Relaxed crystal structures

K2AsSe3 (C2/m), relaxed in r2SCAN+rVV10:
{"group": "C2/m", "cell": {"a": 7.827, "b": 12.572, "c": 8.55, "beta": 106.41}, "sites": [["K", "4g", 0, 0.1563, 0], ["K", "4h", 0, 0.3073, 0.5], ["As", "4i", 0.4465, 0, 0.8438], ["Se", "4i", 0.3034, 0, 0.2479], ["Se", "8j", 0.2205, 0.348, 0.227]]}

K2NiAs2 (Cmcm), relaxed in r2SCAN+rVV10:
{"group": "Cmcm", "cell": {"a": 6.538, "b": 13.793, "c": 5.689}, "sites": [["K", "4c", 0, 0.4086, 0.25], ["K", "4c", 0, 0.7926, 0.25], ["Ni", "4a", 0, 0, 0], ["As", "8g", 0.185, 0.1023, 0.25]]}

LiAsSe2 (Cc), relaxed in r2SCAN+rVV10:
{"group": "Cc", "cell": {"a": 12.346, "b": 5.539, "c": 5.576, "beta": 112.99}, "sites": [["Li", "4a", 0.245, 0.2658, 0.691], ["As", "4a", 0.0289, 0.2188, 0.0198], ["Se", "4a", -0.0127, 0.2213, 0.4191], ["Se", "4a", 0.2334, 0.2376, 0.1742]]}

K2NaAs (P63/mmc), relaxed in r2SCAN+rVV10:
{"group": "P6_3/mmc", "cell": {"a": 5.295, "c": 10.42}, "sites": [["Na", "2b", 0, 0, 0.25], ["K", "4f", "1/3", "2/3", 0.5852], ["As", "2c", "1/3", "2/3", 0.25]]}

LiAsSe2 (Pc), relaxed in r2SCAN+rVV10:
{"group": "Pc", "cell": {"a": 5.696, "b": 5.52, "c": 5.552, "beta": 93.46}, "sites": [["Li", "2a", 0.49, 0.2533, 0.554], ["As", "2a", 0.056, 0.2207, 0.0099], ["Se", "2a", 0.9759, 0.2252, 0.567], ["Se", "2a", 0.4644, 0.2452, 0.0581]]}

NaAsSe2 (Pc), relaxed in r2SCAN+rVV10:
{"group": "Pc", "cell": {"a": 5.989, "b": 5.89, "c": 5.834, "beta": 93.84}, "sites": [["Na", "2a", 0.49, 0.2574, 0.554], ["As", "2a", 0.0665, 0.2135, 0.0026], ["Se", "2a", 0.9897, 0.1928, 0.5794], ["Se", "2a", 0.454, 0.241, 0.0518]]}

KNbSe2 (P63/mmc), relaxed in r2SCAN:
{"group": "P6_3/mmc", "cell": {"a": 3.628, "c": 16.065}, "sites": [["K", "2a", 0, 0, 0], ["Nb", "2d", "1/3", "2/3", 0.75], ["Se", "4f", "1/3", "2/3", 0.1495]]}
